Relaxed structures from a DFT study of interstitial Ta in Si (Fd-3m)

They can include metastable forms, forms that only their symmetry keeps from distorting, and reference structures, such as a clean host or a free molecule. Many lattices were held, and may come from another functional. Learned potentials proposed many of the starting structures, and made any amorphous part.

A supercell with the defect (216 Si and 1 Ta atoms, charge +1), relaxed in HSE06:
217
Lattice="16.3327 0 0 0 0 16.3327 0 -16.3327 0" pbc="T T T"
Si 14.434 -2.184 0.635
Si 6.124 -15.651 0.68
Si 0.7 -15.637 0.69
Si 11.403 -15.482 0.718
Si 3.41 -12.925 0.682
Si 8.831 -12.914 0.68
Si 14.296 -12.928 0.682
Si 0.681 -10.205 0.683
Si 6.118 -10.201 0.681
Si 11.568 -10.207 0.68
Si 3.4 -7.484 0.68
Si 8.842 -7.494 0.683
Si 14.293 -7.489 0.678
Si 0.681 -4.764 0.676
Si 6.122 -4.765 0.683
Si 11.555 -4.782 0.688
Si 3.406 -2.044 0.678
Si 8.846 -2.045 0.681
Si 4.767 -14.29 2.044
Si 15.655 -14.288 2.034
Si 2.043 -11.568 2.04
Si 7.474 -11.557 2.05
Si 12.932 -11.562 2.039
Si 10.207 -8.85 2.044
Si 4.759 -8.842 2.046
Si 15.653 -8.845 2.043
Si 2.04 -6.124 2.045
Si 7.484 -6.126 2.04
Si 12.928 -6.136 2.041
Si 4.762 -3.404 2.043
Si 10.206 -3.405 2.033
Si 2.053 -0.679 2.042
Si 7.479 -0.683 2.038
Si 12.893 -0.642 1.983
Si 15.693 -3.442 2.134
Si 10.125 -14.206 2.174
Si 3.408 -15.651 3.407
Si 8.809 -15.674 3.443
Si 14.283 -15.652 3.368
Si 0.683 -12.93 3.398
Si 6.121 -12.928 3.406
Si 11.591 -12.89 3.446
Si 3.401 -10.208 3.403
Si 8.845 -10.204 3.406
Si 14.293 -10.208 3.403
Si 0.68 -7.487 3.404
Si 6.124 -7.484 3.404
Si 11.568 -7.492 3.407
Si 3.403 -4.763 3.404
Si 8.847 -4.766 3.398
Si 14.268 -4.788 3.429
Si 0.706 -2.018 3.431
Si 6.124 -2.044 3.403
Si 11.569 -2.032 3.368
Si 2.04 -14.29 4.762
Si 7.464 -14.285 4.787
Si 12.934 -14.299 4.765
Si 4.76 -11.567 4.767
Si 15.655 -11.571 4.761
Si 10.202 -11.545 4.79
Si 12.931 -8.85 4.765
Si 2.042 -8.847 4.764
Si 7.483 -8.844 4.767
Si 4.764 -6.125 4.765
Si 10.207 -6.124 4.762
Si 15.654 -6.136 4.776
Si 2.054 -3.404 4.778
Si 7.488 -3.405 4.76
Si 12.924 -3.389 4.759
Si 4.766 -0.682 4.766
Si 10.215 -0.685 4.765
Si 15.638 -0.674 4.76
Si 6.111 -15.654 6.137
Si 11.57 -15.653 6.124
Si 0.673 -15.647 6.118
Si 3.399 -12.93 6.125
Si 8.845 -12.928 6.13
Si 14.296 -12.934 6.121
Si 0.681 -10.21 6.124
Si 6.124 -10.207 6.125
Si 11.571 -10.192 6.14
Si 3.404 -7.487 6.124
Si 8.847 -7.482 6.125
Si 14.29 -7.495 6.129
Si 0.681 -4.764 6.126
Si 6.127 -4.764 6.124
Si 11.565 -4.757 6.119
Si 3.412 -2.04 6.131
Si 8.85 -2.046 6.122
Si 14.289 -2.04 6.122
Si 4.753 -14.289 7.493
Si 10.207 -14.291 7.484
Si 15.654 -14.29 7.488
Si 2.041 -11.569 7.487
Si 7.482 -11.566 7.488
Si 12.932 -11.571 7.479
Si 15.653 -8.854 7.487
Si 4.764 -8.846 7.487
Si 10.205 -8.834 7.495
Si 2.043 -6.127 7.484
Si 7.486 -6.124 7.487
Si 12.928 -6.125 7.476
Si 4.772 -3.404 7.489
Si 10.207 -3.404 7.488
Si 15.651 -3.402 7.482
Si 2.04 -0.679 7.476
Si 7.486 -0.683 7.479
Si 12.931 -0.681 7.483
Si 3.394 -15.654 8.848
Si 8.841 -15.652 8.839
Si 14.292 -15.654 8.844
Si 0.681 -12.931 8.849
Si 6.121 -12.929 8.847
Si 11.568 -12.925 8.839
Si 3.403 -10.209 8.846
Si 8.846 -10.205 8.846
Si 14.29 -10.215 8.844
Si 0.683 -7.491 8.843
Si 6.126 -7.486 8.846
Si 3.408 -4.767 8.843
Si 8.848 -4.764 8.849
Si 14.293 -4.773 8.835
Si 0.688 -2.044 8.836
Si 6.132 -2.041 8.847
Si 11.571 -2.043 8.844
Si 11.571 -7.475 8.852
Si 2.04 -14.289 10.212
Si 7.482 -14.291 10.203
Si 12.93 -14.288 10.197
Si 4.763 -11.569 10.208
Si 10.208 -11.566 10.203
Si 15.655 -11.568 10.209
Si 12.93 -8.851 10.201
Si 2.043 -8.849 10.207
Si 7.486 -8.846 10.208
Si 4.766 -6.126 10.207
Si 10.206 -6.12 10.215
Si 15.653 -6.131 10.2
Si 2.048 -3.404 10.2
Si 7.487 -3.405 10.21
Si 12.934 -3.412 10.194
Si 4.766 -0.68 10.202
Si 10.205 -0.68 10.197
Si 15.661 -0.683 10.195
Si 11.548 -15.63 11.547
Si 14.322 -2.073 11.539
Si 0.684 -15.667 11.568
Si 6.121 -15.648 11.565
Si 3.405 -12.93 11.572
Si 8.84 -12.922 11.559
Si 14.275 -12.921 11.563
Si 0.681 -10.207 11.57
Si 6.124 -10.207 11.568
Si 11.566 -10.204 11.566
Si 3.407 -7.49 11.568
Si 8.847 -7.488 11.572
Si 14.296 -7.498 11.557
Si 0.695 -4.778 11.554
Si 6.124 -4.764 11.571
Si 11.584 -4.765 11.57
Si 3.413 -2.046 11.559
Si 8.839 -2.025 11.564
Si 12.937 -0.69 12.81
Si 4.765 -14.289 12.931
Si 10.199 -14.281 12.917
Si 15.682 -14.25 12.913
Si 2.047 -11.564 12.928
Si 7.484 -11.567 12.93
Si 12.924 -11.562 12.93
Si 4.765 -8.849 12.93
Si 10.206 -8.848 12.931
Si 15.655 -8.848 12.93
Si 2.048 -6.131 12.929
Si 7.48 -6.131 12.928
Si 12.936 -6.141 12.919
Si 4.765 -3.405 12.93
Si 10.164 -3.434 12.916
Si 15.671 -3.421 12.911
Si 2.057 -0.686 12.921
Si 7.478 -0.675 12.93
Si 14.347 -15.665 14.213
Si 11.58 -2.097 14.212
Si 3.407 -15.655 14.289
Si 8.842 -15.634 14.274
Si 0.695 -12.914 14.311
Si 6.126 -12.927 14.292
Si 11.552 -12.925 14.276
Si 3.406 -10.208 14.293
Si 8.844 -10.209 14.292
Si 14.29 -10.206 14.289
Si 0.691 -7.494 14.29
Si 6.124 -7.49 14.293
Si 11.572 -7.49 14.289
Si 3.411 -4.774 14.29
Si 8.829 -4.781 14.312
Si 14.323 -4.795 14.257
Si 0.71 -2.072 14.26
Si 6.123 -2.04 14.29
Si 2.056 -14.288 15.652
Si 7.483 -14.29 15.655
Si 12.876 -14.249 15.687
Si 4.767 -11.567 15.652
Si 10.207 -11.566 15.655
Si 15.65 -11.56 15.654
Si 2.046 -8.851 15.653
Si 7.484 -8.851 15.652
Si 12.931 -8.849 15.652
Si 4.767 -6.129 15.654
Si 10.205 -6.14 15.653
Si 15.662 -6.136 15.651
Si 12.968 -3.508 15.656
Si 2.053 -3.412 15.651
Si 7.477 -3.4 15.654
Si 4.766 -0.681 15.652
Ta 12.922 -0.674 15.691
Si 15.757 -0.714 15.658
Si 10.166 -0.621 15.689
